Relaxed structures from a DFT study of these cases:
- Sn on Ga's site with added H near the interface of amorphous HfO2 on amorphous InGa3Zn2O8
- Sn on Ga's site near the interface of amorphous HfO2 on amorphous InGa3Zn2O8

They can include metastable forms and reference structures, such as a clean host or a free molecule. Learned potentials proposed many of the starting structures, and made any amorphous part.

A periodic cell (Ga30Hf40In10O160Zn20), relaxed in r2SCAN:
260
Lattice="11 0 0 0 11 0 0 0 25.96" pbc="T T T"
O 6.277 8.381 0.023
Ga 0.836 4.861 0.169
O 0.57 1.276 0.322
Ga 1.805 9.336 0.56
O 4.246 10.971 0.644
O 4.501 5.745 0.74
O 0.539 8.028 0.814
O 10.242 5.841 0.935
Zn 4.744 1.872 0.976
O 3.445 8.445 0.955
In 9.707 2.423 1.064
O 7.677 9.977 1.317
O 1.812 5.52 1.648
Zn 7.258 0.874 1.687
O 7.149 5.853 1.714
Zn 7.04 7.984 1.811
In 9.745 9.849 1.838
O 0.988 10.351 1.924
Zn 5.656 4.566 2.048
Ga 1.361 1.254 2.092
O 3.107 1.991 2.119
O 6.244 2.632 2.103
Ga 4.446 9.767 2.105
O 0.513 2.98 2.275
Ga 0.531 6.786 2.272
O 8.997 7.801 2.325
O 9.251 0.904 2.526
Zn 2.499 3.804 2.55
Ga 8.881 5.701 2.505
O 8.994 3.79 2.592
In 3.475 6.729 2.568
O 5.731 0.07 2.896
O 5.206 8.076 2.951
O 1.722 7.88 3.176
O 4.137 4.766 3.284
O 10.579 5.838 3.547
O 3.284 10.227 3.462
Zn 7.551 2.99 3.566
Zn 4.035 1.043 3.7
Ga 10.944 4.009 3.75
Ga 1.452 9.699 3.745
O 10.296 9.669 3.971
O 1.117 0.77 4.061
O 8.165 6.099 4.288
O 1.698 4.044 4.43
Ga 6.741 10.684 4.354
In 9.118 7.956 4.507
In 10.024 0.812 4.582
O 7.178 8.947 4.668
Ga 5.599 7.949 4.798
O 3.292 6.588 4.917
O 10.129 2.972 5.047
O 6.62 3.624 5.045
Ga 3.278 4.7 5.032
O 7.992 0.822 5.118
O 3.671 2.168 5.167
Ga 7.261 5.221 5.585
O 1.54 9.272 5.589
O 5.618 0.211 5.737
O 5.978 6.503 5.79
In 1.927 1.361 5.962
Ga 2.619 7.894 5.967
Zn 5.156 2.9 6.148
O 4.406 8.614 6.142
O 9.749 7.947 6.476
O 10.905 0.419 6.615
O 4.051 4.469 6.681
Zn 10.977 9.401 6.729
Ga 10.526 3.506 6.766
Ga 7.148 0.673 6.869
Ga 4.642 10.23 6.957
Zn 4.67 6.246 7.1
O 1.199 2.838 7.248
O 10.604 5.272 7.186
O 3.039 0.055 7.339
O 7.996 5.137 7.294
O 6.382 2.235 7.521
Ga 9.159 6.627 7.64
O 2.197 7.291 7.681
O 9.354 2.492 7.772
O 8.476 10.723 7.815
Ga 9.956 0.785 8.223
O 6.018 10.46 8.179
Zn 0.981 5.85 8.285
O 7.59 7.572 8.315
In 7.755 3.53 8.651
O 0.487 9.734 8.655
Ga 7.571 9.354 8.8
Ga 2.252 10.319 8.843
Zn 1.772 2.675 8.993
O 4.545 6.451 9.009
Zn 5.486 1.483 9.113
O 3.818 2.816 9.182
O 10.31 6.873 9.252
O 3.589 9.149 9.436
Ga 2.881 7.369 9.46
Ga 4.229 4.579 9.568
O 2.314 5.459 9.712
O 6.165 4.55 9.822
O 1.952 0.744 9.928
In 6.479 6.699 9.986
Ga 10.781 8.665 10.017
O 9.947 1.012 10.102
O 7.188 1.977 10.055
O 9.025 9.333 10.173
O 6.466 8.921 10.387
O 8.934 4.134 10.462
O 4.806 0.597 10.641
O 1.45 7.914 10.627
Ga 9.602 5.861 10.696
Ga 4.848 9.795 10.73
O 1.292 3.095 10.806
Ga 8.31 0.895 11.017
Zn 0.523 0.418 11.145
In 3.318 1.938 11.162
O 8.201 6.862 11.199
Zn 7.223 3.496 11.489
O 3.76 4.168 11.471
Ga 1.884 4.803 11.512
O 0.004 5.27 11.723
Ga 7.989 8.799 11.675
O 5.262 6.735 11.77
O 0.142 9.617 11.897
In 10.274 3.103 11.973
O 7.67 10.671 12.226
O 4.476 9.303 12.417
O 8.364 2.093 12.489
Ga 4.913 5.159 12.515
Ga 1.19 8.07 12.518
O 0.104 1.332 12.84
O 2.156 6.362 12.829
O 2.968 1 12.962
O 6.294 4.086 13.012
Zn 5.75 8.041 13.198
O 1.516 3.812 13.298
O 10.633 7.401 13.4
O 7.64 8.263 13.379
Zn 10.422 10.431 13.481
Zn 3.504 10.225 13.689
O 9.863 4.095 13.845
Hf 0.286 5.526 13.881
Hf 7.453 0.812 14.087
Hf 1.686 2.033 14.083
O 2.14 8.632 14.097
O 4.324 5.269 14.305
Zn 8.971 7.496 14.537
O 5.782 2.015 14.724
Hf 3.204 6.937 14.722
O 8.957 10.686 14.731
O 4.952 7.943 14.965
Hf 5.701 3.997 15.057
O 0.527 10.729 15.079
O 8.53 2.135 15.336
O 6.144 10.605 15.271
O 1.688 5.673 15.375
O 3.152 2.526 15.498
O 7.308 5.043 15.582
O 10.074 5.958 15.592
O 3.302 10.614 15.554
O 0.542 2.14 15.753
Hf 9.12 4.102 15.795
Hf 10.003 0.851 16.101
Hf 4.647 0.986 16.129
O 7.977 7.897 16.151
Hf 1.578 9.445 16.18
Hf 6.188 8.86 16.439
O 2.733 7.672 16.617
O 0.009 8.095 16.719
O 10.966 4.099 17.026
O 5.411 3.946 17.05
Hf 0.688 6.19 17.084
Hf 1.876 2.993 17.161
O 10.124 10.381 17.502
O 5.981 1.204 17.626
O 5.494 7.179 17.555
O 8.449 4.267 17.713
Hf 6.849 5.612 17.814
Hf 9.148 8.491 17.751
O 9.557 1.83 17.877
O 3.519 1.856 17.888
O 4.954 9.712 17.929
O 7.501 9.687 17.919
O 2.163 10.087 17.917
O 2.187 4.834 18.017
Hf 3.696 8.08 18.451
O 1.076 1.797 18.571
O 8.242 6.84 18.682
Hf 5.291 2.832 18.82
Hf 10.071 3.642 18.89
O 10.753 5.761 18.897
O 1.665 7.517 19
Hf 6.416 10.93 19.234
Hf 10.072 0.412 19.258
Hf 2.682 0.5 19.327
O 6.092 4.755 19.438
O 10.139 8.438 19.554
O 3.844 6.442 19.675
O 6.93 2.088 19.808
Hf 1.785 5.628 19.931
O 4.637 0.931 19.997
O 3.269 9.415 20.107
O 8.366 10.803 20.129
O 0.778 10.788 20.178
O 0.734 3.906 20.319
O 8.863 4.519 20.257
O 4.184 3.439 20.436
Hf 9.46 6.497 20.447
O 9.863 2.082 20.456
Hf 0.969 8.775 20.525
O 6.144 9.746 20.946
O 2.364 1.604 21.136
Hf 4.737 5.318 21.191
Hf 7.616 3.264 21.285
O 0.406 6.787 21.27
O 8.057 7.689 21.321
Hf 0.557 2.295 21.526
O 2.658 5.596 21.756
Hf 8.111 9.629 21.82
Hf 4.372 9.044 21.879
O 10.272 9.482 21.941
Hf 4.202 2.007 22.012
O 6.632 4.898 21.993
O 5.293 7.178 22.013
O 2.276 8.442 22.163
O 6.218 2.14 22.503
O 9.126 5.713 22.462
O 4.225 10.962 22.525
O 8.688 2.812 22.942
O 4.229 3.97 22.91
Hf 7.227 6.678 22.947
O 0.456 3.481 23.118
Hf 1.619 6.766 23.085
O 0.431 0.931 23.216
O 7.187 8.708 23.494
O 8.668 10.756 23.504
Hf 10.665 10.155 23.758
Hf 9.634 4.385 23.873
O 3.147 1.708 24.02
O 0.301 8.199 23.965
O 4.275 8.914 24.026
Hf 7.082 2.204 24.401
O 3.084 6.362 24.419
O 0.289 5.792 24.503
O 5.775 5.966 24.468
Hf 3.897 10.851 24.56
O 6.062 0.313 24.697
Hf 1.243 2.185 24.656
O 8.459 6.573 24.726
Hf 4.122 4.485 24.794
O 1.908 10.253 24.946
O 8.008 3.931 25.065
Hf 7.481 9.954 25.151
O 5.399 3 25.404
Hf 10.167 7.364 25.403
Hf 4.615 7.451 25.389
O 10.655 3.496 25.513
O 2.309 3.821 25.481
O 9.592 9.416 25.526
Zn 7.183 5.494 25.81
O 8.206 1.285 25.875
